Relaxed structures from a DFT study of these cases:
- MoOCl4 adsorbed on a full inhibitor layer of 3-hexyne (bound by hexyne → C6H9* + ½ H2; 3.4 per nm²) on bare W(110)
- the reaction MoOCl4 → MoOCl3* + Cl* at a full inhibitor layer of 3-hexyne (bound by hexyne → C6H9* + ½ H2; 3.4 per nm²) on bare W(110)
- MoOCl4 adsorbed on a full inhibitor layer of 3-hexyne (bound by hexyne → C6H9* + ½ H2; 3.4 per nm²), less one molecule per cell, on bare W(110)
- the reaction MoOCl4 → MoOCl3* + Cl* at a full inhibitor layer of 3-hexyne (bound by hexyne → C6H9* + ½ H2; 3.4 per nm²), less one molecule per cell, on bare W(110)

They can include metastable forms and reference structures, such as a clean host or a free molecule. Learned potentials proposed many of the starting structures, and made any amorphous part.

A slab (C30Cl4H45MoOW84), relaxed in r2SCAN+rVV10 with the first 42 atoms held:
165
Lattice="12.9382 0 0 -5.9863 11.47 0 0 0 27.5" pbc="T T F"
W 3.862 0.273 6
W 11.586 0.819 6
W 6.373 1.365 6
W 1.159 1.912 6
W 8.883 2.458 6
W 3.669 3.004 6
W -1.545 3.55 6
W 6.179 4.096 6
W 0.965 4.643 6
W 8.69 5.189 6
W 3.476 5.735 6
W -1.738 6.281 6
W 5.986 6.827 6
W 0.772 7.374 6
W 8.497 7.92 6
W 3.283 8.466 6
W -1.931 9.012 6
W 5.793 9.558 6
W 0.579 10.104 6
W -4.635 10.651 6
W 3.09 11.197 6
W 0 0 8.235
W 7.724 0.546 8.235
W 2.51 1.092 8.235
W 10.235 1.639 8.235
W 5.021 2.185 8.235
W -0.193 2.731 8.235
W 7.531 3.277 8.235
W 2.317 3.823 8.235
W 10.042 4.37 8.235
W 4.828 4.916 8.235
W -0.386 5.462 8.235
W 7.338 6.008 8.235
W 2.124 6.554 8.235
W -3.09 7.101 8.235
W 4.635 7.647 8.235
W -0.579 8.193 8.235
W 7.145 8.739 8.235
W 1.931 9.285 8.235
W -3.283 9.832 8.235
W 4.441 10.378 8.235
W -0.772 10.924 8.235
W 8.518 7.915 10.445
W -4.636 10.645 10.434
W 3.85 0.292 10.477
W 11.561 0.802 10.496
W 6.365 1.361 10.47
W 1.155 1.919 10.485
W 8.881 2.434 10.463
W 3.67 3.026 10.455
W -1.541 3.555 10.476
W 6.174 4.084 10.484
W 0.971 4.653 10.491
W 8.689 5.172 10.465
W 3.474 5.74 10.464
W -1.734 6.295 10.452
W 5.991 6.821 10.483
W 0.777 7.374 10.469
W 3.305 8.473 10.512
W -1.925 9.026 10.486
W 5.81 9.56 10.461
W 0.579 10.099 10.48
W 3.072 11.186 10.485
W 2.522 1.1 12.619
W 10.035 4.37 12.595
W -3.099 7.065 12.633
W 7.125 8.73 12.616
W -3.311 9.84 12.641
W 0.063 0.035 12.686
W 7.73 0.528 12.668
W 10.198 1.677 12.665
W 4.98 2.183 12.727
W -0.202 2.736 12.685
W 7.539 3.277 12.659
W 2.337 3.828 12.678
W 4.842 4.943 12.667
W -0.419 5.452 12.662
W 7.359 5.998 12.652
W 2.163 6.585 12.731
W 4.659 7.656 12.692
W -0.581 8.182 12.664
W -0.768 10.971 12.741
W 1.886 9.277 12.756
W 4.465 10.384 12.764
C -1.604 9.543 14.101
C 6.239 10.152 14.142
C 9.393 0.415 14.247
C 5.826 3.534 14.168
C 0.595 4.017 14.193
C 6.63 4.704 14.232
C 1.223 5.286 14.158
C -2.376 8.358 14.172
C 2.85 10.573 14.233
C 5.558 8.91 14.257
C -0.899 10.471 14.941
C 6.86 11.199 14.913
C 5.126 2.547 14.955
C 1.775 6.331 14.98
H 2.935 8.659 15.099
C 2.334 9.559 15.089
H -0.299 2.337 15.173
H 3.358 3.722 15.242
H 1.052 7.105 15.225
H 0.065 10.073 15.195
H -4.116 10.357 15.188
H 10.497 1.941 15.283
H -3.242 6.742 15.284
H 12.148 0.396 15.408
H 5.764 1.805 15.424
H 7.518 6.27 15.399
C 9.76 1.155 15.524
H 8.059 2.483 15.515
C 0.158 3.304 15.455
C 7.243 5.215 15.535
C -2.779 7.721 15.493
H 8.202 4.696 15.648
H 4.652 7.481 15.569
C 5.413 8.264 15.626
H 3.59 0.319 15.721
H -1.673 4.429 15.718
C -4.861 10.933 15.745
C 3.916 2.941 15.763
H 3.67 5.645 15.771
H 6.351 7.733 15.806
H 3.233 2.107 15.918
H 1.585 0.408 16.045
H 1.043 3.03 16.038
H -0.822 6.956 15.96
H -3.566 8.332 15.951
C 2.723 6.056 16.117
C -1.585 11.166 16.075
H 10.271 0.476 16.214
C 8.581 1.826 16.215
C -0.814 4.096 16.313
C -1.615 7.523 16.449
C 1.702 9.79 16.442
H 1.159 10.727 16.531
H 5.087 0.328 16.64
H 7.863 1.097 16.589
H 4.381 9.926 16.567
H -0.321 4.975 16.728
H 5.449 5.517 16.736
H 2.927 6.974 16.671
H 1.028 8.976 16.72
H -5.087 10.391 16.668
H 4.172 3.318 16.76
C 6.428 5.044 16.808
H 2.299 5.339 16.83
H -1.206 8.481 16.77
C 5.146 9.192 16.805
H -2.012 10.455 16.794
H 6.278 3.987 17.031
H 8.931 2.422 17.061
H -1.163 3.485 17.147
H 6.039 9.733 17.109
H 2.49 9.81 17.203
H -1.931 6.973 17.337
H 6.957 5.494 17.649
H 4.807 8.614 17.668
Cl 12.412 0.978 18.378
Cl 1.643 3.302 18.679
Cl -4.319 10.255 19.199
Cl 3.858 1.105 19.25
Mo 1.55 1.1 19.476
O 1.222 1.283 21.08

A slab (C30Cl4H45MoOW84), relaxed in r2SCAN+rVV10 with the first 42 atoms held:
165
Lattice="12.9382 0 0 -5.9863 11.47 0 0 0 27.5" pbc="T T F"
W 3.862 0.273 6
W 11.586 0.819 6
W 6.373 1.365 6
W 1.159 1.912 6
W 8.883 2.458 6
W 3.669 3.004 6
W -1.545 3.55 6
W 6.179 4.096 6
W 0.965 4.643 6
W 8.69 5.189 6
W 3.476 5.735 6
W -1.738 6.281 6
W 5.986 6.827 6
W 0.772 7.374 6
W 8.497 7.92 6
W 3.283 8.466 6
W -1.931 9.012 6
W 5.793 9.558 6
W 0.579 10.104 6
W -4.635 10.651 6
W 3.09 11.197 6
W 0 0 8.235
W 7.724 0.546 8.235
W 2.51 1.092 8.235
W 10.235 1.639 8.235
W 5.021 2.185 8.235
W -0.193 2.731 8.235
W 7.531 3.277 8.235
W 2.317 3.823 8.235
W 10.042 4.37 8.235
W 4.828 4.916 8.235
W -0.386 5.462 8.235
W 7.338 6.008 8.235
W 2.124 6.554 8.235
W -3.09 7.101 8.235
W 4.635 7.647 8.235
W -0.579 8.193 8.235
W 7.145 8.739 8.235
W 1.931 9.285 8.235
W -3.283 9.832 8.235
W 4.441 10.378 8.235
W -0.772 10.924 8.235
W 8.518 7.915 10.446
W -4.636 10.645 10.435
W 3.85 0.293 10.476
W 11.561 0.802 10.497
W 6.365 1.361 10.47
W 1.154 1.918 10.486
W 8.881 2.435 10.463
W 3.671 3.026 10.455
W -1.542 3.555 10.475
W 6.174 4.084 10.484
W 0.972 4.652 10.491
W 8.689 5.172 10.466
W 3.474 5.74 10.464
W -1.735 6.295 10.451
W 5.991 6.822 10.484
W 0.777 7.374 10.469
W 3.305 8.473 10.513
W -1.925 9.026 10.486
W 5.81 9.56 10.462
W 0.579 10.098 10.48
W 3.073 11.187 10.484
W 2.521 1.099 12.62
W 10.035 4.372 12.596
W -3.098 7.067 12.635
W 7.125 8.731 12.618
W -3.309 9.841 12.642
W 0.063 0.035 12.688
W 7.728 0.528 12.665
W 10.196 1.677 12.666
W 4.979 2.184 12.727
W -0.205 2.737 12.684
W 7.538 3.278 12.657
W 2.337 3.827 12.677
W 4.841 4.943 12.667
W -0.42 5.452 12.658
W 7.36 5.998 12.653
W 2.161 6.585 12.733
W 4.659 7.656 12.691
W -0.583 8.183 12.665
W -0.767 10.973 12.742
W 1.884 9.276 12.755
W 4.464 10.383 12.765
C -1.606 9.544 14.1
C 6.24 10.152 14.148
C 9.384 0.416 14.242
C 5.828 3.532 14.168
C 0.59 4.022 14.188
C 6.629 4.704 14.232
C 1.223 5.287 14.159
C -2.376 8.359 14.177
C 2.852 10.57 14.234
C 5.556 8.912 14.255
C -0.899 10.474 14.941
C 6.85 11.206 14.918
C 5.128 2.545 14.956
C 1.767 6.33 14.986
H -0.356 2.356 15.141
H 2.918 8.658 15.11
C 2.333 9.568 15.1
H 3.358 3.717 15.247
H 1.044 7.105 15.225
H 0.063 10.072 15.197
H -4.121 10.384 15.218
H 10.482 1.963 15.25
H -3.251 6.759 15.307
H 12.131 0.403 15.403
H 5.766 1.801 15.421
C 0.127 3.307 15.438
H 7.522 6.271 15.394
C 9.756 1.171 15.508
H 8.028 2.465 15.501
C 7.243 5.217 15.534
H 4.606 7.495 15.547
C -2.782 7.735 15.505
H 8.2 4.695 15.65
C 5.385 8.259 15.617
H 3.578 0.31 15.716
H -1.676 4.477 15.7
C 3.92 2.938 15.768
H 3.654 5.635 15.795
H 6.308 7.703 15.8
C -4.873 10.961 15.762
H 3.24 2.104 15.93
H 1.565 0.444 16.049
H 0.999 3 16.025
H -0.834 6.954 15.979
H -3.564 8.356 15.958
C 2.705 6.052 16.131
C -1.592 11.165 16.073
H 10.283 0.506 16.199
C 8.579 1.839 16.206
C -0.83 4.114 16.297
C -1.617 7.54 16.461
C 1.705 9.821 16.45
H 4.409 9.96 16.55
H 1.156 10.755 16.522
H 5.072 0.334 16.64
H 7.886 1.107 16.618
H -0.317 4.976 16.724
H 5.446 5.524 16.729
H 2.909 6.969 16.687
H 1.037 9.008 16.746
H -5.104 10.426 16.69
H 4.181 3.319 16.761
C 6.426 5.055 16.807
H 2.27 5.337 16.841
H -1.194 8.497 16.764
C 5.131 9.187 16.798
H -2.013 10.45 16.79
H 8.937 2.465 17.027
H 6.281 4 17.038
H -1.2 3.504 17.122
H 6.042 9.682 17.128
H 2.497 9.86 17.207
H -1.937 7.009 17.359
H 6.953 5.515 17.646
H 4.747 8.621 17.649
Cl 12.131 0.984 18.345
Cl 1.595 3.074 18.624
Cl 3.538 0.663 19.317
Cl -4.887 10.072 19.319
Mo 1.243 0.926 19.494
O 0.906 1.213 21.081

A slab (C30Cl4H45MoOW84, net moment 0.9 μB), relaxed in r2SCAN+rVV10 with the first 42 atoms held:
165
Lattice="12.9382 0 0 -5.9863 11.47 0 0 0 27.5" pbc="T T F"
W 3.862 0.273 6
W 11.586 0.819 6
W 6.373 1.365 6
W 1.159 1.912 6
W 8.883 2.458 6
W 3.669 3.004 6
W -1.545 3.55 6
W 6.179 4.096 6
W 0.965 4.643 6
W 8.69 5.189 6
W 3.476 5.735 6
W -1.738 6.281 6
W 5.986 6.827 6
W 0.772 7.374 6
W 8.497 7.92 6
W 3.283 8.466 6
W -1.931 9.012 6
W 5.793 9.558 6
W 0.579 10.104 6
W -4.635 10.651 6
W 3.09 11.197 6
W 0 0 8.235
W 7.724 0.546 8.235
W 2.51 1.092 8.235
W 10.235 1.639 8.235
W 5.021 2.185 8.235
W -0.193 2.731 8.235
W 7.531 3.277 8.235
W 2.317 3.823 8.235
W 10.042 4.37 8.235
W 4.828 4.916 8.235
W -0.386 5.462 8.235
W 7.338 6.008 8.235
W 2.124 6.554 8.235
W -3.09 7.101 8.235
W 4.635 7.647 8.235
W -0.579 8.193 8.235
W 7.145 8.739 8.235
W 1.931 9.285 8.235
W -3.283 9.832 8.235
W 4.441 10.378 8.235
W -0.772 10.924 8.235
W 8.519 7.915 10.446
W -4.636 10.645 10.433
W 3.849 0.293 10.476
W 11.56 0.803 10.496
W 6.365 1.361 10.47
W 1.154 1.92 10.485
W 8.881 2.434 10.463
W 3.671 3.026 10.454
W -1.542 3.554 10.476
W 6.174 4.084 10.484
W 0.972 4.653 10.491
W 8.69 5.172 10.467
W 3.474 5.74 10.463
W -1.736 6.296 10.452
W 5.992 6.821 10.484
W 0.777 7.375 10.47
W 3.305 8.472 10.513
W -1.926 9.027 10.487
W 5.81 9.559 10.46
W 0.579 10.098 10.479
W 3.072 11.186 10.484
W 2.52 1.102 12.619
W 10.037 4.369 12.597
W -3.097 7.067 12.637
W 7.127 8.732 12.613
W -3.308 9.841 12.644
W 0.06 0.035 12.678
W 7.73 0.525 12.667
W 10.196 1.676 12.667
W 4.98 2.184 12.725
W -0.206 2.736 12.686
W 7.539 3.276 12.659
W 2.336 3.828 12.678
W 4.842 4.942 12.666
W -0.421 5.453 12.659
W 7.36 5.997 12.654
W 2.16 6.585 12.731
W 4.661 7.655 12.691
W -0.579 8.185 12.666
W -0.766 10.974 12.738
W 1.886 9.275 12.755
W 4.465 10.382 12.763
C -1.6 9.547 14.102
C 6.24 10.154 14.139
C 9.39 0.411 14.244
C 5.826 3.532 14.167
C 0.59 4.024 14.186
C 6.63 4.702 14.231
C 1.225 5.288 14.159
C -2.373 8.365 14.175
C 2.85 10.569 14.234
C 5.56 8.912 14.254
C -0.892 10.477 14.939
C 6.867 11.199 14.905
C 5.123 2.55 14.955
C 1.772 6.332 14.984
H -0.336 2.341 15.131
H 2.936 8.655 15.102
C 2.338 9.558 15.094
H -4.103 10.363 15.143
H 3.353 3.727 15.231
H 1.045 7.102 15.23
H 0.075 10.081 15.188
H 10.492 1.952 15.258
H -3.247 6.752 15.286
H 12.163 0.395 15.413
H 5.756 1.806 15.425
C 0.126 3.303 15.431
H 7.521 6.269 15.396
C 9.765 1.16 15.513
H 8.053 2.475 15.526
C 7.242 5.215 15.535
C -2.788 7.732 15.495
H 4.645 7.488 15.565
C 5.413 8.265 15.622
H 3.604 0.332 15.721
H -1.706 4.433 15.677
H 8.198 4.692 15.651
C -4.841 10.935 15.715
C 3.91 2.946 15.757
H 3.67 5.651 15.773
H 6.346 7.725 15.798
H 3.227 2.113 15.915
H -3.581 8.344 15.94
H 1.607 0.411 16.009
H 0.996 3.011 16.029
H -0.835 6.973 15.999
C 2.722 6.059 16.119
C -1.575 11.174 16.073
H 10.295 0.491 16.199
C 8.591 1.823 16.219
C -0.853 4.094 16.28
C 1.706 9.79 16.447
C -1.637 7.543 16.47
H 1.163 10.727 16.536
H 5.099 0.33 16.641
H 7.885 1.09 16.606
H 4.403 9.94 16.568
H -5.047 10.393 16.643
H -0.361 4.969 16.704
H 5.445 5.524 16.731
H 2.924 6.977 16.675
H 1.03 8.977 16.724
H 4.162 3.324 16.753
C 6.423 5.051 16.807
H 2.299 5.341 16.832
H -1.236 8.503 16.793
C 5.159 9.195 16.802
H -2.006 10.466 16.791
H 6.272 3.996 17.036
H 8.95 2.423 17.059
H -1.208 3.481 17.109
H 6.059 9.724 17.107
H 2.494 9.807 17.207
H -1.968 7 17.356
H 6.951 5.506 17.647
H 4.814 8.62 17.665
Cl 12.394 0.962 18.293
Cl 1.62 3.309 18.614
Cl -4.309 10.237 19.119
Cl 3.854 1.119 19.193
Mo 1.533 1.095 19.429
O 1.193 1.268 21.031

A slab (C30Cl4H45MoOW84), relaxed in r2SCAN+rVV10 with the first 42 atoms held:
165
Lattice="12.9382 0 0 -5.9863 11.47 0 0 0 27.5" pbc="T T F"
W 3.862 0.273 6
W 11.586 0.819 6
W 6.373 1.365 6
W 1.159 1.912 6
W 8.883 2.458 6
W 3.669 3.004 6
W -1.545 3.55 6
W 6.179 4.096 6
W 0.965 4.643 6
W 8.69 5.189 6
W 3.476 5.735 6
W -1.738 6.281 6
W 5.986 6.827 6
W 0.772 7.374 6
W 8.497 7.92 6
W 3.283 8.466 6
W -1.931 9.012 6
W 5.793 9.558 6
W 0.579 10.104 6
W -4.635 10.651 6
W 3.09 11.197 6
W 0 0 8.235
W 7.724 0.546 8.235
W 2.51 1.092 8.235
W 10.235 1.639 8.235
W 5.021 2.185 8.235
W -0.193 2.731 8.235
W 7.531 3.277 8.235
W 2.317 3.823 8.235
W 10.042 4.37 8.235
W 4.828 4.916 8.235
W -0.386 5.462 8.235
W 7.338 6.008 8.235
W 2.124 6.554 8.235
W -3.09 7.101 8.235
W 4.635 7.647 8.235
W -0.579 8.193 8.235
W 7.145 8.739 8.235
W 1.931 9.285 8.235
W -3.283 9.832 8.235
W 4.441 10.378 8.235
W -0.772 10.924 8.235
W 8.89 2.433 10.448
W -1.74 6.301 10.442
W 8.516 7.917 10.441
W -4.637 10.649 10.43
W 3.852 0.29 10.475
W 11.559 0.8 10.484
W 6.359 1.367 10.487
W 1.154 1.933 10.49
W 3.674 3.011 10.493
W -1.546 3.557 10.466
W 6.167 4.088 10.49
W 0.966 4.663 10.475
W 8.69 5.176 10.464
W 3.473 5.722 10.489
W 5.993 6.822 10.486
W 0.78 7.379 10.463
W 3.303 8.468 10.518
W -1.923 9.027 10.481
W 5.808 9.559 10.457
W 0.58 10.1 10.477
W 3.07 11.183 10.481
W 2.481 1.035 12.622
W -0.233 2.747 12.645
W 7.548 3.284 12.644
W 10.037 4.371 12.582
W -0.403 5.464 12.633
W -3.094 7.072 12.624
W 7.123 8.744 12.605
W -3.298 9.845 12.635
W 0.056 0.046 12.689
W 7.748 0.512 12.665
W 10.197 1.674 12.663
W 2.35 3.852 12.73
W 4.874 4.97 12.708
W 7.355 6.015 12.655
W 4.658 7.65 12.693
W -0.585 8.19 12.654
W -0.762 10.973 12.735
W 5.023 2.197 12.753
W 2.167 6.568 12.751
W 1.879 9.263 12.765
W 4.465 10.386 12.761
C -1.601 9.546 14.1
C 6.228 10.163 14.135
C 9.41 0.402 14.246
C 0.496 4.06 14.175
C 6.596 4.708 14.242
C 1.2 5.294 14.165
C -2.362 8.352 14.178
C 5.552 8.916 14.243
C 2.839 10.572 14.221
C 6.245 3.314 14.332
Cl 3.025 2.358 14.58
C -0.925 10.492 14.946
C 6.885 11.176 14.923
C 1.863 6.238 15.017
H 7.697 6.41 14.967
H 2.961 8.668 15.134
C 2.333 9.549 15.082
H 6.081 1.417 15.214
H 0.053 10.12 15.186
H -4.125 10.261 15.214
H 10.67 1.802 15.27
H -0.222 2.35 15.27
C 5.839 2.466 15.342
C 7.404 5.403 15.343
H -3.088 6.693 15.323
H 12.204 0.403 15.416
H 8.355 4.867 15.434
H 1.242 7.059 15.366
C 9.886 1.07 15.527
C 0.082 3.387 15.474
H -1.891 4.275 15.511
H 3.711 5.259 15.545
C -2.712 7.708 15.513
H 4.736 7.432 15.551
C 5.444 8.264 15.609
H 3.664 0.435 15.842
H 8.399 2.616 15.76
H 6.418 7.801 15.778
C -4.859 10.849 15.772
C 2.865 5.753 16.033
H -0.685 7.149 15.978
H -3.546 8.26 15.964
H 1.612 0.294 16.109
H 10.379 0.317 16.149
H 0.956 3.299 16.13
C -1.611 11.137 16.119
C -1.037 4.131 16.185
C 8.841 1.811 16.346
C 1.688 9.824 16.423
H -0.692 5.109 16.513
C -1.537 7.616 16.475
H 1.182 10.786 16.474
C 5.208 2.848 16.634
H 4.853 3.874 16.644
H 3.246 6.582 16.634
H 4.275 9.799 16.599
H 8.039 1.151 16.674
H 2.417 5.037 16.735
C 6.819 5.58 16.745
H 5.768 5.862 16.737
H 0.976 9.046 16.708
H -5.126 10.283 16.675
H -2.169 10.406 16.714
H 5.111 0.116 16.789
H -1.226 8.601 16.819
C 5.125 9.157 16.801
H 4.379 2.193 16.896
H -1.367 3.574 17.063
H 5.964 9.798 17.064
H 9.316 2.237 17.233
H 2.458 9.836 17.202
H 6.922 4.657 17.312
H 7.375 6.354 17.279
H -1.795 7.014 17.348
H 5.946 2.732 17.439
H 4.887 8.545 17.674
O 2.371 1.625 17.978
Cl 12.238 1.143 18.295
Mo 1.254 1.975 19.168
Cl 0.673 4.186 19.274
Cl 1.372 0.949 21.192

A slab (C30Cl4H45MoOW84), relaxed in r2SCAN+rVV10 with the first 42 atoms held:
165
Lattice="12.9382 0 0 -5.9863 11.47 0 0 0 27.5" pbc="T T F"
W 3.862 0.273 6
W 11.586 0.819 6
W 6.373 1.365 6
W 1.159 1.912 6
W 8.883 2.458 6
W 3.669 3.004 6
W -1.545 3.55 6
W 6.179 4.096 6
W 0.965 4.643 6
W 8.69 5.189 6
W 3.476 5.735 6
W -1.738 6.281 6
W 5.986 6.827 6
W 0.772 7.374 6
W 8.497 7.92 6
W 3.283 8.466 6
W -1.931 9.012 6
W 5.793 9.558 6
W 0.579 10.104 6
W -4.635 10.651 6
W 3.09 11.197 6
W 0 0 8.235
W 7.724 0.546 8.235
W 2.51 1.092 8.235
W 10.235 1.639 8.235
W 5.021 2.185 8.235
W -0.193 2.731 8.235
W 7.531 3.277 8.235
W 2.317 3.823 8.235
W 10.042 4.37 8.235
W 4.828 4.916 8.235
W -0.386 5.462 8.235
W 7.338 6.008 8.235
W 2.124 6.554 8.235
W -3.09 7.101 8.235
W 4.635 7.647 8.235
W -0.579 8.193 8.235
W 7.145 8.739 8.235
W 1.931 9.285 8.235
W -3.283 9.832 8.235
W 4.441 10.378 8.235
W -0.772 10.924 8.235
W 8.892 2.435 10.449
W -1.741 6.301 10.445
W 8.516 7.919 10.444
W -4.636 10.646 10.43
W 3.853 0.291 10.474
W 11.562 0.799 10.488
W 6.361 1.368 10.486
W 1.153 1.931 10.49
W 3.675 3.01 10.49
W -1.546 3.557 10.469
W 6.166 4.088 10.489
W 0.964 4.662 10.477
W 8.69 5.178 10.465
W 3.473 5.721 10.485
W 5.994 6.824 10.485
W 0.778 7.376 10.46
W 3.303 8.467 10.514
W -1.923 9.026 10.481
W 5.811 9.559 10.458
W 0.58 10.099 10.477
W 3.073 11.186 10.479
W 2.478 1.03 12.61
W 7.546 3.29 12.648
W 10.035 4.371 12.584
W -0.405 5.459 12.644
W 7.353 6.022 12.647
W -3.095 7.076 12.632
W 7.124 8.747 12.62
W -3.292 9.842 12.638
W 0.045 0.041 12.699
W 7.745 0.525 12.663
W 10.19 1.676 12.663
W -0.237 2.746 12.652
W 2.348 3.855 12.721
W 4.874 4.975 12.705
W 2.163 6.573 12.744
W 4.658 7.649 12.686
W -0.587 8.187 12.652
W 1.866 9.272 12.737
W -0.754 10.978 12.731
W 5.027 2.204 12.761
W 4.459 10.387 12.759
C -1.578 9.55 14.099
C 0.512 4.052 14.185
C 6.591 4.726 14.246
C 1.213 5.29 14.163
C -2.359 8.368 14.182
C 6.244 10.135 14.157
C 2.855 10.553 14.215
C 9.392 0.402 14.255
C 6.253 3.329 14.343
C 5.523 8.908 14.259
Cl 3.065 2.359 14.546
C -0.887 10.485 14.948
C 6.827 11.216 14.923
C 1.876 6.241 15.011
H 7.563 6.493 15.02
H 2.742 8.597 15.004
C 2.305 9.585 15.085
H 6.086 1.429 15.213
H 0.089 10.104 15.194
H -0.233 2.349 15.264
C 5.835 2.475 15.344
C 7.389 5.445 15.345
H -4.138 10.392 15.298
H 12.096 0.394 15.408
H 10.692 1.696 15.369
H 8.385 4.988 15.367
H -3.173 6.766 15.353
H 1.237 7.04 15.383
C 0.15 3.356 15.489
H 3.718 5.241 15.508
H 5.178 7.206 15.484
C -2.712 7.748 15.526
C 9.846 1.022 15.571
C 5.223 8.291 15.612
H 8.485 2.687 15.743
H -1.757 4.354 15.731
C -4.866 11.078 15.737
H 3.682 0.409 15.834
H 1.599 0.575 15.866
H -0.727 7.024 15.926
H 4.219 8.595 15.911
C 2.893 5.755 16.012
H -3.482 8.362 16.011
H 1.061 3.188 16.074
C -1.578 11.126 16.119
H 10.242 0.223 16.208
C 8.823 1.841 16.343
C -0.866 4.116 16.325
C -1.515 7.573 16.446
H 7.214 8.466 16.486
C 1.789 9.876 16.47
H 7.95 1.254 16.621
C 5.177 2.841 16.628
H 4.835 3.871 16.649
H 3.309 6.583 16.589
H 1.272 10.83 16.553
H -0.44 5.051 16.686
H 2.45 5.051 16.729
C 6.171 8.659 16.743
H -2.113 10.384 16.723
H -5.095 10.635 16.738
H 5.132 0.128 16.785
C 6.875 5.486 16.782
H -1.112 8.535 16.759
H 1.121 9.092 16.831
H 4.335 2.191 16.864
H 5.833 5.793 16.86
H 6.063 9.712 16.998
H -1.167 3.52 17.188
H 6.981 4.509 17.246
H 2.64 9.917 17.165
H 9.284 2.22 17.259
H -1.794 7.015 17.342
H 5.891 2.701 17.45
H 7.481 6.19 17.355
H 5.932 8.082 17.638
O 2.438 1.381 18.074
Cl 12.062 0.792 18.326
Mo 1.35 0.248 18.625
Cl -3.872 9.551 18.862
Cl 1.322 0.656 20.864

A slab (C30H45W84), relaxed in r2SCAN+rVV10 with the first 42 atoms held:
159
Lattice="12.9382 0 0 -5.9863 11.47 0 0 0 25" pbc="T T F"
W 3.862 0.273 6
W 11.586 0.819 6
W 6.373 1.365 6
W 1.159 1.912 6
W 8.883 2.458 6
W 3.669 3.004 6
W -1.545 3.55 6
W 6.179 4.096 6
W 0.965 4.643 6
W 8.69 5.189 6
W 3.476 5.735 6
W -1.738 6.281 6
W 5.986 6.827 6
W 0.772 7.374 6
W 8.497 7.92 6
W 3.283 8.466 6
W -1.931 9.012 6
W 5.793 9.558 6
W 0.579 10.104 6
W -4.635 10.651 6
W 3.09 11.197 6
W 0 0 8.235
W 7.724 0.546 8.235
W 2.51 1.092 8.235
W 10.235 1.639 8.235
W 5.021 2.185 8.235
W -0.193 2.731 8.235
W 7.531 3.277 8.235
W 2.317 3.823 8.235
W 10.042 4.37 8.235
W 4.828 4.916 8.235
W -0.386 5.462 8.235
W 7.338 6.008 8.235
W 2.124 6.554 8.235
W -3.09 7.101 8.235
W 4.635 7.647 8.235
W -0.579 8.193 8.235
W 7.145 8.739 8.235
W 1.931 9.285 8.235
W -3.283 9.832 8.235
W 4.441 10.378 8.235
W -0.772 10.924 8.235
W 8.517 7.917 10.448
W -4.636 10.643 10.435
W 3.851 0.292 10.474
W 11.563 0.801 10.496
W 6.364 1.362 10.47
W 1.155 1.916 10.483
W 8.882 2.437 10.462
W 3.671 3.026 10.451
W -1.542 3.554 10.476
W 6.172 4.085 10.483
W 0.972 4.652 10.492
W 8.688 5.173 10.465
W 3.474 5.739 10.461
W -1.736 6.293 10.456
W 5.991 6.825 10.483
W 0.775 7.371 10.469
W 3.304 8.472 10.511
W -1.924 9.026 10.486
W 5.813 9.561 10.463
W 0.578 10.099 10.478
W 3.072 11.188 10.482
W 2.517 1.096 12.613
W 10.037 4.368 12.602
W 7.358 6.005 12.645
W -3.099 7.069 12.639
W 7.127 8.738 12.633
W -3.302 9.841 12.642
W 0.052 0.037 12.699
W 7.734 0.536 12.664
W 10.198 1.681 12.661
W 4.982 2.186 12.727
W -0.206 2.737 12.682
W 7.544 3.283 12.662
W 2.33 3.824 12.673
W 4.839 4.943 12.663
W -0.42 5.446 12.674
W 2.161 6.581 12.733
W 4.659 7.658 12.687
W -0.583 8.179 12.664
W 1.873 9.279 12.74
W -0.762 10.976 12.743
W 4.462 10.386 12.761
C -1.589 9.549 14.1
C 5.836 3.532 14.164
C 0.601 3.997 14.221
C 6.614 4.72 14.233
C 1.235 5.269 14.156
C -2.372 8.369 14.183
C 6.248 10.146 14.162
C 2.854 10.564 14.214
C 9.388 0.414 14.257
C 5.528 8.917 14.265
C 5.145 2.531 14.946
C -0.872 10.473 14.945
C 6.797 11.244 14.928
C 1.795 6.32 14.974
H 2.807 8.609 14.997
C 2.315 9.57 15.071
H 0.09 10.065 15.204
H -0.17 2.335 15.329
H 3.381 3.696 15.265
H 1.064 7.077 15.25
H 12.029 0.408 15.381
H 5.79 1.787 15.399
H -3.326 6.856 15.373
H -4.197 10.424 15.354
H 10.543 1.782 15.459
H 8.218 2.617 15.512
C 0.257 3.324 15.543
C 7.185 5.263 15.545
H 7.291 6.35 15.456
H 5.064 7.241 15.493
C -2.758 7.783 15.532
C 9.716 1.071 15.595
H 8.21 4.882 15.618
C 5.257 8.309 15.629
H 3.705 5.625 15.716
H 3.57 0.25 15.761
H 1.588 0.647 15.8
C 3.941 2.907 15.77
C -4.9 11.147 15.772
H 3.261 2.068 15.903
H -1.596 4.397 15.859
H -0.86 6.849 15.888
H -3.448 8.478 16.024
H 4.329 8.732 16.02
H 1.192 3.128 16.079
C 2.771 6.042 16.088
C -1.565 11.141 16.096
C 8.551 1.84 16.204
H 10.075 0.302 16.291
H 7.342 8.331 16.26
H 7.698 1.192 16.407
C -0.699 4.114 16.422
C -1.56 7.495 16.418
C 1.791 9.81 16.465
H 5.091 0.339 16.64
H 3.004 6.962 16.629
H 1.25 10.746 16.585
H -1.037 8.415 16.681
C 6.348 8.509 16.674
H 4.206 3.274 16.771
C 6.443 4.922 16.83
H -0.228 5.027 16.786
H 2.362 5.332 16.821
H 5.421 5.301 16.828
H 1.142 8.997 16.797
H -1.936 10.402 16.82
H -5.104 10.863 16.812
H 6.404 3.843 16.979
H 8.852 2.316 17.141
H 6.328 9.525 17.063
H 2.639 9.843 17.164
H -1.005 3.52 17.287
H -1.864 6.991 17.338
H 6.195 7.824 17.51
H 6.966 5.364 17.681
